Relaxed structures from a DFT study of the intrinsic stacking fault on (111) in a random zinc-blende Ga0.75Al0.25Sb alloy

They can include metastable forms and reference structures, such as a clean host or a free molecule. Learned potentials proposed many of the starting structures, and made any amorphous part.

The alloy (18 Al, 54 Ga and 72 Sb atoms), relaxed in r2SCAN:
144
Lattice="13.0355 -7.5261 0 0 15.0521 0 0 -2.5087 21.321" pbc="T T T"
Ga 10.859 -6.262 0.446
Ga 4.351 -2.505 0.439
Ga 8.683 -2.512 0.435
Ga 2.172 1.259 0.449
Ga 6.507 1.251 0.434
Al 10.858 1.252 0.432
Ga 0.004 5.007 0.44
Ga 4.349 5.011 0.442
Ga 8.681 5.026 0.441
Al 2.186 8.774 0.433
Ga 6.521 8.778 0.445
Al 0 12.559 0.437
Sb 10.862 -6.259 3.101
Sb 4.337 -2.511 3.098
Sb 8.679 -2.509 3.093
Sb 6.505 1.249 3.092
Sb 2.172 1.255 3.105
Sb 10.864 1.258 3.102
Sb 0.011 5.012 3.096
Sb 4.351 5.015 3.099
Sb 8.69 5.034 3.097
Sb 2.188 8.774 3.103
Sb 6.516 8.782 3.103
Sb 0.003 12.557 3.106
Ga 8.684 -5.012 3.979
Ga 6.503 -1.26 3.978
Al 10.866 -1.261 3.988
Ga 2.175 -1.248 3.991
Ga 0.003 2.508 3.987
Ga 4.342 2.507 3.982
Al 8.681 2.515 3.985
Ga 2.181 6.264 3.986
Ga 6.514 6.276 3.985
Ga 10.866 6.287 3.98
Al 0.012 10.037 3.993
Ga 4.35 10.035 3.991
Sb 8.686 -5.003 6.636
Sb 2.173 -1.258 6.649
Sb 6.506 -1.258 6.637
Sb 0.001 2.507 6.646
Sb 4.342 2.5 6.639
Sb 2.173 6.262 6.645
Sb 6.508 6.266 6.643
Sb 10.874 6.277 6.637
Sb 4.348 10.03 6.649
Sb 10.874 -1.26 6.657
Sb 8.679 2.514 6.653
Sb 0.013 10.024 6.657
Ga 6.512 -3.757 7.527
Ga 10.863 -3.769 7.531
Ga 0.007 0.002 7.531
Ga 4.341 -0.004 7.529
Al 8.686 -0.004 7.538
Ga 2.176 3.756 7.527
Ga 6.5 3.761 7.533
Al 10.87 3.763 7.537
Ga 0.011 7.519 7.54
Ga 4.337 7.52 7.527
Al 8.693 7.532 7.524
Ga 2.18 11.287 7.536
Sb 10.853 -3.767 10.188
Sb 6.516 -3.748 10.187
Sb 0.002 0 10.192
Sb 4.346 0.001 10.188
Sb 8.69 0.004 10.205
Sb 2.176 3.752 10.184
Sb 6.512 3.758 10.19
Sb 10.872 3.764 10.204
Sb 0 7.531 10.195
Sb 4.337 7.518 10.185
Sb 8.7 7.53 10.192
Sb 2.178 11.295 10.192
Ga 10.868 -6.27 11.083
Ga 4.343 -2.5 11.077
Ga 8.689 -2.504 11.084
Ga 2.176 1.249 11.08
Ga 6.512 1.252 11.086
Ga 10.864 1.257 11.087
Al 0 5.011 11.085
Ga 4.339 5.007 11.075
Al 8.691 5.017 11.094
Ga 2.172 8.787 11.074
Al 6.518 8.784 11.08
Ga 0.008 12.545 11.087
Sb 4.34 -2.501 13.749
Sb 4.342 5.004 13.749
Sb 2.175 8.792 13.747
Sb 10.862 -6.27 13.756
Sb 8.703 -2.502 13.756
Sb 2.174 1.251 13.755
Sb 6.515 1.251 13.757
Sb 10.856 1.26 13.757
Sb 0.004 5.006 13.767
Sb 8.685 5.018 13.775
Sb 13.033 5.022 13.759
Sb 6.531 8.776 13.759
Ga 13.034 -7.521 14.643
Ga 4.345 0 14.65
Ga 8.69 0.005 14.65
Ga 10.861 3.765 14.65
Al 4.349 7.522 14.649
Ga 2.173 11.299 14.646
Al 6.522 -3.759 14.653
Ga 10.865 -3.767 14.658
Ga 2.177 3.753 14.653
Ga 6.512 3.754 14.654
Al 0.001 7.528 14.656
Ga 8.7 7.527 14.662
Sb 13.021 -7.516 17.312
Sb 6.519 -3.765 17.336
Sb 10.86 -3.757 17.329
Sb 4.353 -0.012 17.322
Sb 8.69 -0.003 17.324
Sb 10.862 3.749 17.318
Sb 2.174 3.774 17.323
Sb 6.503 3.751 17.322
Sb 0.003 7.529 17.341
Sb 4.349 7.522 17.334
Sb 8.687 7.54 17.33
Sb 2.186 11.284 17.319
Ga 10.857 -6.261 18.218
Ga 4.35 -2.515 18.219
Ga 8.685 -2.509 18.219
Ga 6.518 1.245 18.215
Ga 10.858 1.248 18.216
Al 2.172 1.254 18.209
Ga 0 5.017 18.213
Ga 4.346 5.015 18.218
Al 8.684 5.015 18.208
Ga 2.182 8.78 18.219
Ga 6.514 8.784 18.226
Al 0.001 12.545 18.205
Sb 10.861 -6.268 20.876
Sb 4.337 -2.507 20.876
Sb 8.676 -2.515 20.873
Sb 2.177 1.252 20.881
Sb 6.517 1.25 20.875
Sb 10.852 1.264 20.871
Sb 0.003 5.004 20.869
Sb 4.363 5.004 20.872
Sb 8.692 5.022 20.88
Sb 13.034 5.039 20.876
Sb 2.182 8.788 20.872
Sb 6.518 8.775 20.88

The alloy (18 Al, 54 Ga and 72 Sb atoms), relaxed in r2SCAN:
144
Lattice="13.0355 -7.5261 0 0 15.0521 0 2.1726 1.2543 21.3214" pbc="T T T"
Ga 8.684 -2.513 0.436
Ga 13.038 -2.52 0.439
Ga 6.506 1.249 0.433
Ga 2.172 1.257 0.448
Al 10.856 1.252 0.431
Ga 4.349 5.01 0.442
Ga 8.681 5.025 0.44
Al 13.036 5.032 0.439
Al 2.186 8.773 0.433
Ga 6.52 8.777 0.444
Ga 10.86 8.79 0.447
Ga 4.351 12.546 0.439
Sb 8.677 -2.513 3.093
Sb 13.045 -2.517 3.096
Sb 6.503 1.246 3.091
Sb 2.171 1.251 3.104
Sb 10.862 1.254 3.101
Sb 4.35 5.012 3.099
Sb 8.688 5.03 3.097
Sb 13.036 5.027 3.107
Sb 2.186 8.77 3.103
Sb 6.514 8.779 3.102
Sb 10.861 8.791 3.102
Sb 4.335 12.538 3.098
Ga 13.039 -5.02 3.987
Ga 6.502 -1.262 3.978
Al 10.864 -1.263 3.988
Ga 4.34 2.505 3.981
Al 8.679 2.512 3.984
Al 13.046 2.508 3.992
Ga 2.18 6.262 3.986
Ga 6.513 6.273 3.985
Ga 10.864 6.285 3.98
Ga 4.349 10.033 3.991
Ga 8.683 10.037 3.979
Ga 2.174 13.801 3.992
Sb 13.041 -5.015 6.646
Sb 6.509 -1.254 6.637
Sb 4.343 2.504 6.639
Sb 2.176 6.265 6.644
Sb 6.511 6.271 6.643
Sb 10.876 6.282 6.637
Sb 4.349 10.034 6.649
Sb 8.688 10.052 6.636
Sb 2.175 13.797 6.649
Sb 10.875 -1.257 6.657
Sb 8.681 2.518 6.653
Sb 13.051 2.502 6.656
Ga 10.865 -3.767 7.529
Ga 4.342 -0.001 7.528
Al 8.688 0 7.539
Ga 13.048 -0.003 7.537
Ga 2.179 3.759 7.53
Ga 6.501 3.765 7.532
Al 10.871 3.766 7.535
Ga 4.339 7.523 7.526
Al 8.695 7.535 7.527
Ga 13.044 7.532 7.53
Ga 2.181 11.289 7.539
Ga 6.514 11.297 7.526
Sb 10.855 -3.769 10.186
Sb 4.344 0.001 10.187
Sb 8.691 0.005 10.208
Sb 13.037 0.005 10.192
Sb 2.178 3.753 10.188
Sb 6.509 3.761 10.189
Sb 10.871 3.762 10.201
Sb 4.336 7.517 10.185
Sb 8.699 7.53 10.195
Sb 13.037 7.527 10.191
Sb 2.177 11.291 10.196
Sb 6.515 11.301 10.185
Ga 8.689 -2.508 11.077
Al 13.035 -2.512 11.083
Ga 2.175 1.249 11.08
Ga 6.509 1.255 11.082
Ga 10.87 1.257 11.088
Ga 4.34 5.011 11.081
Al 8.691 5.015 11.093
Ga 13.04 5.02 11.083
Ga 2.172 8.78 11.078
Al 6.514 8.781 11.083
Ga 10.868 8.782 11.087
Ga 4.345 12.552 11.075
Sb 8.704 -2.517 13.747
Sb 4.349 12.556 13.747
Sb 13.036 -2.508 13.766
Sb 2.169 1.257 13.755
Sb 6.51 1.263 13.752
Sb 10.879 1.263 13.758
Sb 4.343 5.014 13.757
Sb 8.687 5.012 13.773
Sb 13.027 5.025 13.754
Sb 2.177 8.772 13.753
Sb 6.515 8.767 13.764
Sb 10.859 8.781 13.761
Ga 4.343 0.01 14.648
Al 8.696 0.002 14.644
Ga 2.171 3.764 14.649
Ga 13.032 7.529 14.644
Ga 10.87 -3.764 14.656
Ga 13.043 0 14.657
Ga 6.513 3.763 14.657
Ga 10.865 3.768 14.658
Ga 4.343 7.517 14.653
Ga 8.69 7.519 14.658
Al 2.173 11.293 14.65
Al 6.524 11.287 14.652
Sb 10.858 -3.75 17.326
Sb 4.357 -0.005 17.319
Sb 8.693 -0.003 17.33
Sb 13.036 0.008 17.328
Sb 2.16 3.771 17.316
Sb 6.524 3.751 17.327
Sb 10.864 3.759 17.329
Sb 4.344 7.537 17.323
Sb 8.678 7.517 17.325
Sb 13.033 7.513 17.315
Sb 2.176 11.292 17.338
Sb 6.524 11.289 17.336
Ga 8.689 -2.504 18.227
Ga 13.029 -2.498 18.214
Ga 6.524 1.246 18.218
Al 2.172 1.254 18.206
Ga 10.859 1.252 18.218
Al 4.344 5.019 18.212
Ga 8.69 5.01 18.215
Ga 13.032 5.012 18.216
Ga 2.172 8.782 18.216
Ga 6.517 8.78 18.215
Al 10.858 8.779 18.211
Ga 4.353 12.543 18.219
Sb 8.691 -2.514 20.88
Sb 13.033 -2.506 20.874
Sb 10.848 1.247 20.872
Sb 2.17 1.275 20.877
Sb 6.51 1.254 20.874
Sb 4.349 5.015 20.883
Sb 8.69 5.013 20.875
Sb 13.025 5.028 20.871
Sb 2.176 8.768 20.871
Sb 6.535 8.767 20.87
Sb 10.866 8.785 20.883
Sb 4.354 12.55 20.872

The alloy (18 Al, 54 Ga and 72 Sb atoms), relaxed in r2SCAN:
144
Lattice="13.0355 -7.5261 0 0 15.0521 0 -2.1726 1.2543 21.3212" pbc="T T T"
Ga 10.86 -6.263 0.446
Ga 4.352 -2.506 0.44
Ga 8.684 -2.513 0.437
Ga 6.508 1.249 0.433
Ga 2.174 1.258 0.449
Al 10.857 1.251 0.432
Ga 0.004 5.006 0.439
Ga 4.349 5.011 0.443
Ga 8.682 5.026 0.441
Al 2.186 8.773 0.432
Ga 6.522 8.777 0.446
Al 0.001 12.558 0.437
Sb 10.865 -6.262 3.101
Sb 8.681 -2.512 3.094
Sb 6.508 1.246 3.091
Sb 2.175 1.252 3.105
Sb 10.867 1.254 3.102
Sb 0.014 5.009 3.095
Sb 4.353 5.012 3.1
Sb 8.692 5.03 3.097
Sb 2.19 8.77 3.102
Sb 6.518 8.779 3.104
Sb 4.339 12.537 3.098
Sb 0.005 12.553 3.106
Ga 8.686 -5.015 3.979
Ga 2.176 -1.251 3.991
Ga 6.504 -1.261 3.978
Al 10.867 -1.264 3.988
Ga 0.005 2.506 3.987
Ga 4.343 2.505 3.982
Al 8.682 2.512 3.985
Ga 2.183 6.262 3.986
Ga 6.515 6.273 3.985
Ga 10.867 6.285 3.98
Al 0.013 10.034 3.992
Ga 4.351 10.033 3.991
Sb 8.685 -5 6.636
Sb 2.172 -1.254 6.649
Sb 6.504 -1.254 6.637
Sb -0.001 2.512 6.646
Sb 4.339 2.504 6.639
Sb 2.171 6.266 6.644
Sb 6.506 6.27 6.643
Sb 10.871 6.281 6.637
Sb 4.345 10.034 6.648
Sb 10.871 -1.257 6.657
Sb 8.677 2.518 6.653
Sb 0.011 10.028 6.656
Ga 6.511 -3.755 7.524
Ga 10.861 -3.766 7.533
Ga 0.004 0.006 7.528
Ga 4.339 -0.001 7.531
Al 8.684 -0.001 7.539
Ga 2.174 3.76 7.527
Ga 6.498 3.764 7.531
Al 10.868 3.765 7.538
Ga 0.009 7.523 7.537
Ga 4.336 7.523 7.527
Al 8.69 7.536 7.527
Ga 2.178 11.289 7.537
Sb 6.518 -3.751 10.183
Sb 10.854 -3.767 10.191
Sb 0 0.001 10.187
Sb 4.347 0.001 10.19
Sb 8.691 0.003 10.206
Sb 2.177 3.754 10.185
Sb 6.51 3.759 10.188
Sb 10.871 3.761 10.205
Sb 0.002 7.53 10.192
Sb 4.339 7.518 10.186
Sb 8.698 7.532 10.195
Sb 2.179 11.291 10.193
Ga 10.868 -6.27 11.087
Ga 4.35 -2.504 11.072
Ga 8.686 -2.506 11.084
Ga 2.173 1.251 11.074
Ga 6.515 1.255 11.085
Ga 10.868 1.252 11.088
Al 0 5.014 11.086
Ga 4.34 5.009 11.078
Al 8.688 5.017 11.092
Ga 2.173 8.779 11.076
Al 6.515 8.786 11.086
Ga 0.008 12.547 11.08
Sb 4.361 -2.513 13.744
Sb 2.167 1.26 13.747
Sb 2.173 8.767 13.749
Sb 10.858 -6.269 13.76
Sb 8.69 -2.51 13.756
Sb 10.87 1.246 13.759
Sb 6.529 1.265 13.756
Sb 0.001 5.013 13.77
Sb 4.342 5.011 13.754
Sb 8.676 5.024 13.771
Sb 6.513 8.783 13.77
Sb 0.004 12.556 13.751
Ga 0 0.01 14.647
Al 4.349 0.002 14.647
Ga 8.695 -0.002 14.649
Al 2.181 11.287 14.645
Ga 6.525 -3.76 14.657
Ga 10.859 -3.761 14.65
Ga 2.175 3.761 14.654
Ga 6.511 3.766 14.66
Al 10.862 3.767 14.656
Ga 0.004 7.52 14.654
Ga 4.342 7.515 14.65
Ga 8.686 7.531 14.656
Sb 10.847 -3.753 17.317
Sb 6.513 -3.748 17.327
Sb 0.012 -0.004 17.319
Sb 4.346 -0.004 17.333
Sb 8.689 0.008 17.323
Sb 2.181 3.749 17.325
Sb 6.514 3.758 17.33
Sb 10.866 3.765 17.341
Sb 0.002 7.54 17.323
Sb 4.331 7.514 17.32
Sb 8.688 7.514 17.322
Sb 2.179 11.287 17.331
Al 10.863 -6.27 18.208
Ga 4.342 -2.505 18.227
Ga 8.682 -2.495 18.216
Ga 2.178 1.246 18.219
Ga 6.513 1.25 18.217
Ga 10.862 1.254 18.214
Al 0 5.019 18.208
Ga 4.343 5.01 18.218
Ga 8.685 5.011 18.216
Ga 2.175 8.78 18.216
Al 6.509 8.78 18.209
Ga 0.01 12.543 18.217
Sb 10.862 -6.25 20.878
Sb 8.687 -2.505 20.876
Sb 6.504 1.247 20.872
Sb 10.865 1.241 20.869
Sb 2.166 1.255 20.875
Sb 0.005 5.015 20.88
Sb 4.344 5.014 20.877
Sb 8.679 5.027 20.871
Sb 2.191 8.767 20.871
Sb 6.519 8.786 20.881
Sb 4.345 12.538 20.88
Sb 0.01 12.551 20.871

The alloy (18 Al, 54 Ga and 72 Sb atoms), relaxed in r2SCAN:
144
Lattice="13.0355 -7.5261 0 0 15.0521 0 2.1726 1.2543 21.3213" pbc="T T T"
Ga 8.681 -2.516 0.441
Ga 13.039 -2.523 0.446
Al 10.852 1.249 0.434
Ga 6.506 1.251 0.441
Ga 4.353 5.012 0.447
Ga 8.683 5.026 0.445
Al 13.034 5.034 0.44
Al 2.186 8.771 0.436
Ga 4.349 12.546 0.443
Ga 2.174 1.26 0.456
Ga 6.523 8.778 0.453
Ga 10.862 8.791 0.453
Sb 8.677 -2.512 3.098
Sb 13.047 -2.517 3.1
Sb 6.505 1.247 3.097
Sb 2.173 1.253 3.11
Sb 10.863 1.255 3.103
Sb 4.352 5.013 3.103
Sb 8.691 5.032 3.101
Sb 13.038 5.028 3.108
Sb 2.188 8.771 3.106
Sb 6.516 8.781 3.109
Sb 10.863 8.792 3.107
Sb 4.336 12.538 3.101
Ga 13.039 -5.02 3.992
Ga 6.501 -1.262 3.982
Al 10.864 -1.263 3.991
Ga 4.341 2.506 3.986
Al 8.681 2.513 3.989
Al 13.046 2.508 3.994
Ga 2.181 6.262 3.99
Ga 6.514 6.274 3.988
Ga 10.866 6.285 3.984
Ga 4.349 10.034 3.996
Ga 8.684 10.038 3.985
Ga 2.174 13.801 3.996
Sb 6.503 -1.258 6.641
Sb 4.339 2.502 6.644
Sb 2.171 6.264 6.649
Sb 6.507 6.268 6.646
Sb 10.873 6.278 6.641
Sb 8.684 10.051 6.641
Sb 13.036 -5.017 6.65
Sb 10.87 -1.26 6.66
Sb 8.677 2.516 6.658
Sb 13.046 2.499 6.658
Sb 4.345 10.032 6.654
Sb 2.172 13.794 6.653
Ga 10.862 -3.768 7.535
Ga 4.339 -0.002 7.534
Al 8.683 -0.004 7.541
Ga 13.044 -0.005 7.541
Ga 2.175 3.758 7.533
Ga 6.498 3.764 7.536
Al 10.869 3.763 7.541
Ga 4.336 7.521 7.53
Al 8.692 7.533 7.528
Ga 13.041 7.53 7.532
Ga 2.177 11.287 7.542
Ga 6.51 11.296 7.533
Sb 10.856 -3.768 10.191
Sb 4.348 0.002 10.193
Sb 8.69 0.003 10.209
Sb 13.037 0.008 10.196
Sb 2.181 3.755 10.191
Sb 6.511 3.763 10.192
Sb 10.876 3.761 10.21
Sb 4.341 7.521 10.188
Sb 8.704 7.531 10.196
Sb 13.041 7.528 10.192
Sb 2.179 11.292 10.198
Sb 6.517 11.304 10.193
Ga 8.692 -2.508 11.082
Al 13.037 -2.511 11.081
Ga 2.177 1.25 11.079
Ga 6.514 1.259 11.082
Ga 10.864 1.253 11.089
Ga 4.342 5.014 11.08
Al 8.694 5.016 11.089
Ga 13.045 5.023 11.084
Ga 2.173 8.78 11.074
Al 6.521 8.784 11.081
Ga 10.872 8.782 11.086
Ga 4.344 12.552 11.076
Sb 8.696 -2.517 13.739
Sb 10.851 1.246 13.745
Sb 2.174 1.259 13.739
Sb 6.516 1.267 13.737
Sb 4.346 5.022 13.741
Sb 13.035 5.025 13.74
Sb 2.171 8.768 13.733
Sb 6.526 8.777 13.749
Sb 10.867 8.779 13.744
Sb 4.336 12.548 13.734
Sb 13.034 -2.51 13.75
Sb 8.691 5.016 13.756
Ga 13.037 -5.016 14.629
Al 6.516 -1.25 14.632
Ga 10.86 -1.261 14.637
Ga 4.346 2.515 14.622
Ga 8.686 2.509 14.637
Al 13.032 2.505 14.635
Ga 2.17 6.266 14.632
Ga 6.522 6.27 14.639
Ga 10.864 6.273 14.633
Al 4.343 10.031 14.637
Ga 8.697 10.032 14.632
Ga 2.168 13.804 14.629
Sb 13.038 -5.004 17.298
Sb 6.516 -1.254 17.317
Sb 10.855 -1.255 17.31
Sb 4.362 2.505 17.293
Sb 8.689 2.505 17.31
Sb 13.032 2.503 17.32
Sb 2.167 6.278 17.304
Sb 6.531 6.28 17.307
Sb 10.868 6.264 17.304
Sb 4.342 10.031 17.321
Sb 8.684 10.045 17.303
Sb 2.172 13.787 17.302
Ga 8.685 -2.506 18.208
Ga 13.031 -2.498 18.2
Ga 10.856 1.25 18.205
Al 2.18 1.259 18.194
Ga 6.523 1.251 18.207
Al 4.352 5.019 18.198
Ga 8.697 5.014 18.201
Ga 13.035 5.011 18.2
Ga 2.169 8.778 18.209
Ga 6.524 8.785 18.202
Al 10.863 8.786 18.2
Ga 4.346 12.541 18.206
Sb 8.687 -2.516 20.878
Sb 13.032 -2.506 20.875
Sb 10.842 1.243 20.874
Sb 2.173 1.279 20.878
Sb 6.51 1.256 20.878
Sb 4.352 5.016 20.883
Sb 8.693 5.014 20.876
Sb 13.025 5.026 20.87
Sb 2.173 8.764 20.875
Sb 6.539 8.769 20.871
Sb 10.867 8.788 20.885
Sb 4.351 12.549 20.873

The alloy (18 Al, 54 Ga and 72 Sb atoms), relaxed in r2SCAN:
144
Lattice="13.0355 -7.5261 0 0 15.0521 0 -2.1726 1.2543 21.3205" pbc="T T T"
Ga 4.347 -2.505 0.446
Ga 8.68 -2.513 0.441
Ga 6.504 1.25 0.442
Al 10.853 1.25 0.434
Ga 0.004 5.006 0.445
Ga 8.683 5.025 0.445
Al 2.184 8.772 0.435
Al 0 12.558 0.438
Ga 10.86 -6.262 0.457
Ga 2.174 1.26 0.455
Ga 4.35 5.01 0.45
Ga 6.522 8.778 0.453
Sb 10.864 -6.261 3.11
Sb 8.678 -2.512 3.097
Sb 6.505 1.246 3.098
Sb 2.173 1.253 3.11
Sb 10.863 1.255 3.103
Sb 0.012 5.01 3.1
Sb 4.351 5.013 3.105
Sb 8.691 5.031 3.101
Sb 2.187 8.771 3.105
Sb 6.516 8.781 3.109
Sb 4.335 12.539 3.103
Sb 0.003 12.554 3.107
Ga 8.685 -5.014 3.986
Ga 2.174 -1.251 3.996
Ga 6.503 -1.262 3.982
Al 10.865 -1.262 3.99
Ga 0.006 2.507 3.992
Ga 4.342 2.505 3.988
Al 8.681 2.512 3.989
Ga 2.182 6.263 3.991
Ga 6.516 6.274 3.988
Ga 10.867 6.284 3.984
Al 0.011 10.035 3.995
Ga 4.35 10.033 3.995
Sb 8.688 -5.002 6.642
Sb 6.507 -1.258 6.641
Sb 4.343 2.502 6.644
Sb 2.175 6.264 6.649
Sb 6.512 6.268 6.646
Sb 10.877 6.278 6.641
Sb 2.175 -1.257 6.653
Sb 10.874 -1.26 6.66
Sb 0.005 2.509 6.651
Sb 8.681 2.516 6.657
Sb 0.014 10.025 6.659
Sb 4.349 10.031 6.653
Ga 6.513 -3.757 7.533
Ga 10.865 -3.768 7.535
Ga 0.008 0.004 7.533
Ga 4.342 -0.002 7.533
Al 8.686 -0.003 7.541
Ga 2.178 3.758 7.534
Ga 6.501 3.763 7.535
Al 10.871 3.763 7.542
Ga 0.011 7.521 7.541
Ga 4.34 7.521 7.53
Al 8.695 7.533 7.528
Ga 2.18 11.287 7.541
Sb 10.852 -3.767 10.192
Sb 6.512 -3.749 10.192
Sb 0.001 0.003 10.193
Sb 4.344 0.002 10.192
Sb 8.685 0.004 10.21
Sb 2.175 3.755 10.192
Sb 6.508 3.762 10.192
Sb 10.872 3.762 10.21
Sb -0.004 7.533 10.196
Sb 4.336 7.52 10.188
Sb 8.699 7.531 10.197
Sb 2.175 11.292 10.197
Ga 10.868 -6.27 11.085
Ga 4.34 -2.499 11.074
Ga 8.687 -2.507 11.08
Ga 2.175 1.25 11.077
Ga 6.51 1.259 11.085
Ga 10.86 1.253 11.087
Al -0.002 5.016 11.084
Ga 4.338 5.012 11.078
Al 8.69 5.017 11.091
Ga 2.17 8.78 11.072
Al 6.517 8.783 11.083
Ga 0.007 12.55 11.085
Sb 10.868 -6.274 13.743
Sb 4.337 -2.502 13.731
Sb 8.695 -2.517 13.736
Sb 10.853 1.249 13.743
Sb 2.177 1.259 13.737
Sb 6.514 1.269 13.742
Sb 4.346 5.017 13.738
Sb 2.172 8.767 13.73
Sb 0.002 12.554 13.741
Sb 0.001 5.015 13.753
Sb 8.691 5.016 13.758
Sb 6.527 8.774 13.751
Ga 8.7 -5.019 14.629
Al 6.516 -1.25 14.633
Ga 10.858 -1.259 14.632
Ga 2.17 -1.244 14.629
Ga 0.005 2.505 14.628
Ga 4.343 2.515 14.632
Ga 8.686 2.509 14.638
Ga 2.177 6.266 14.631
Ga 6.517 6.264 14.64
Ga 10.864 6.272 14.635
Al -0.001 10.031 14.633
Al 4.341 10.034 14.633
Sb 8.692 -5.003 17.299
Sb 2.174 -1.253 17.305
Sb 6.511 -1.254 17.318
Sb 10.854 -1.25 17.304
Sb 0.017 2.501 17.297
Sb 4.346 2.508 17.307
Sb 8.686 2.501 17.311
Sb 2.189 6.28 17.303
Sb 6.518 6.263 17.309
Sb 10.864 6.26 17.306
Sb 0.002 10.029 17.318
Sb 4.332 10.047 17.314
Al 10.868 -6.268 18.196
Ga 4.338 -2.502 18.213
Ga 8.686 -2.499 18.207
Ga 2.181 1.249 18.201
Ga 6.512 1.253 18.205
Ga 10.86 1.253 18.201
Al 0.008 5.019 18.193
Ga 4.349 5.013 18.204
Ga 8.689 5.009 18.193
Ga 2.177 8.78 18.21
Al 6.515 8.787 18.2
Ga 0.006 12.541 18.198
Sb 10.862 -6.247 20.879
Sb 8.687 -2.506 20.88
Sb 6.497 1.246 20.873
Sb 10.862 1.239 20.869
Sb 2.165 1.255 20.874
Sb 0.006 5.016 20.88
Sb 4.345 5.014 20.878
Sb 8.68 5.025 20.865
Sb 2.192 8.766 20.876
Sb 6.522 8.787 20.885
Sb 0.009 12.549 20.868
Sb 4.34 12.539 20.881

The alloy (18 Al, 54 Ga and 72 Sb atoms), relaxed in r2SCAN:
144
Lattice="13.0355 -7.5261 0 0 15.0521 0 0 -2.5087 21.3205" pbc="T T T"
Ga 4.35 -2.508 0.444
Ga 8.681 -2.515 0.442
Al 10.855 1.248 0.434
Ga 6.506 1.25 0.441
Ga 0.004 5.006 0.443
Ga 4.35 5.012 0.45
Ga 8.683 5.026 0.447
Al 2.185 8.769 0.436
Al -0.001 12.558 0.439
Ga 10.86 -6.262 0.455
Ga 2.173 1.26 0.459
Ga 6.522 8.777 0.451
Sb 10.863 -6.261 3.109
Sb 4.336 -2.514 3.102
Sb 8.678 -2.512 3.098
Sb 6.505 1.247 3.097
Sb 2.172 1.254 3.113
Sb 10.864 1.254 3.103
Sb 0.012 5.01 3.099
Sb 4.351 5.014 3.105
Sb 8.691 5.032 3.102
Sb 2.188 8.77 3.106
Sb 6.516 8.78 3.107
Sb 0.003 12.554 3.108
Ga 8.684 -5.014 3.985
Ga 2.174 -1.25 3.996
Ga 6.502 -1.261 3.982
Al 10.865 -1.262 3.99
Ga 0.004 2.509 3.992
Ga 4.342 2.507 3.987
Al 8.682 2.513 3.989
Ga 2.181 6.263 3.992
Ga 6.515 6.275 3.988
Ga 10.867 6.285 3.985
Al 0.011 10.035 3.995
Ga 4.349 10.034 3.995
Sb 8.686 -4.999 6.641
Sb 6.505 -1.254 6.641
Sb 4.341 2.506 6.644
Sb 2.173 6.267 6.65
Sb 6.509 6.272 6.646
Sb 10.875 6.282 6.642
Sb 2.173 -1.254 6.653
Sb 10.873 -1.256 6.66
Sb 0.002 2.513 6.651
Sb 8.679 2.519 6.657
Sb 0.012 10.029 6.659
Sb 4.347 10.035 6.653
Ga 6.512 -3.754 7.532
Ga 10.863 -3.765 7.535
Ga 0.007 0.007 7.533
Ga 4.34 0 7.534
Al 8.685 -0.001 7.541
Ga 2.176 3.76 7.533
Ga 6.5 3.766 7.535
Al 10.87 3.765 7.542
Ga 0.01 7.523 7.542
Ga 4.338 7.523 7.53
Al 8.694 7.535 7.528
Ga 2.179 11.289 7.541
Sb 6.515 -3.753 10.191
Sb 10.854 -3.77 10.191
Sb 0.003 -0.001 10.193
Sb 4.344 -0.001 10.193
Sb 8.687 -0.002 10.21
Sb 2.178 3.751 10.191
Sb 6.509 3.759 10.192
Sb 10.874 3.757 10.21
Sb -0.001 7.529 10.196
Sb 4.339 7.516 10.188
Sb 8.701 7.526 10.196
Sb 2.177 11.288 10.198
Ga 10.869 -6.272 11.082
Ga 4.343 -2.504 11.072
Ga 8.689 -2.511 11.084
Ga 2.175 1.248 11.081
Ga 10.862 1.249 11.087
Ga 6.511 1.255 11.082
Al 0 5.012 11.084
Ga 4.34 5.01 11.078
Al 8.692 5.013 11.091
Ga 2.172 8.777 11.074
Al 6.52 8.781 11.081
Ga 0.008 12.546 11.084
Sb 10.867 -6.269 13.74
Sb 4.339 -2.504 13.729
Sb 8.697 -2.518 13.742
Sb 10.853 1.247 13.742
Sb 2.173 1.263 13.74
Sb 6.513 1.267 13.738
Sb 4.344 5.02 13.738
Sb 2.174 8.766 13.733
Sb 6.529 8.778 13.749
Sb 0 12.553 13.74
Sb 0 5.016 13.754
Sb 8.689 5.017 13.758
Ga 8.7 -5.022 14.638
Ga 13.034 -5.018 14.635
Al 6.517 -1.25 14.633
Ga 10.861 -1.26 14.638
Ga 2.173 -1.245 14.621
Ga 4.346 2.518 14.628
Ga 8.686 2.506 14.633
Al 13.034 2.503 14.632
Ga 2.174 6.265 14.637
Ga 6.514 6.271 14.637
Ga 10.863 6.28 14.628
Al 4.345 10.032 14.635
Sb 8.686 -5.016 17.31
Sb 13.029 -5.014 17.305
Sb 2.189 -1.259 17.294
Sb 6.517 -1.256 17.318
Sb 10.857 -1.259 17.311
Sb 4.36 2.517 17.301
Sb 8.691 2.498 17.305
Sb 2.174 6.269 17.31
Sb 6.506 6.282 17.306
Sb 10.866 6.288 17.299
Sb -0.001 10.022 17.315
Sb 4.343 10.038 17.319
Ga 10.859 -6.261 18.204
Ga 4.349 -2.51 18.212
Ga 8.686 -2.512 18.205
Ga 13.034 -2.509 18.193
Ga 10.859 1.246 18.201
Al 2.182 1.256 18.196
Ga 6.522 1.253 18.208
Ga 4.349 5.019 18.199
Al 8.689 5.022 18.195
Ga 2.177 8.775 18.207
Ga 6.514 8.785 18.206
Al 0.006 12.548 18.197
Sb 10.859 -6.269 20.878
Sb 4.336 -2.507 20.881
Sb 8.672 -2.52 20.873
Sb 2.179 1.252 20.881
Sb 6.518 1.252 20.88
Sb 10.851 1.261 20.87
Sb 0.001 5.003 20.865
Sb 4.365 5.004 20.869
Sb 8.694 5.024 20.881
Sb 2.18 8.783 20.874
Sb 6.516 8.773 20.877
Sb 0 12.568 20.88
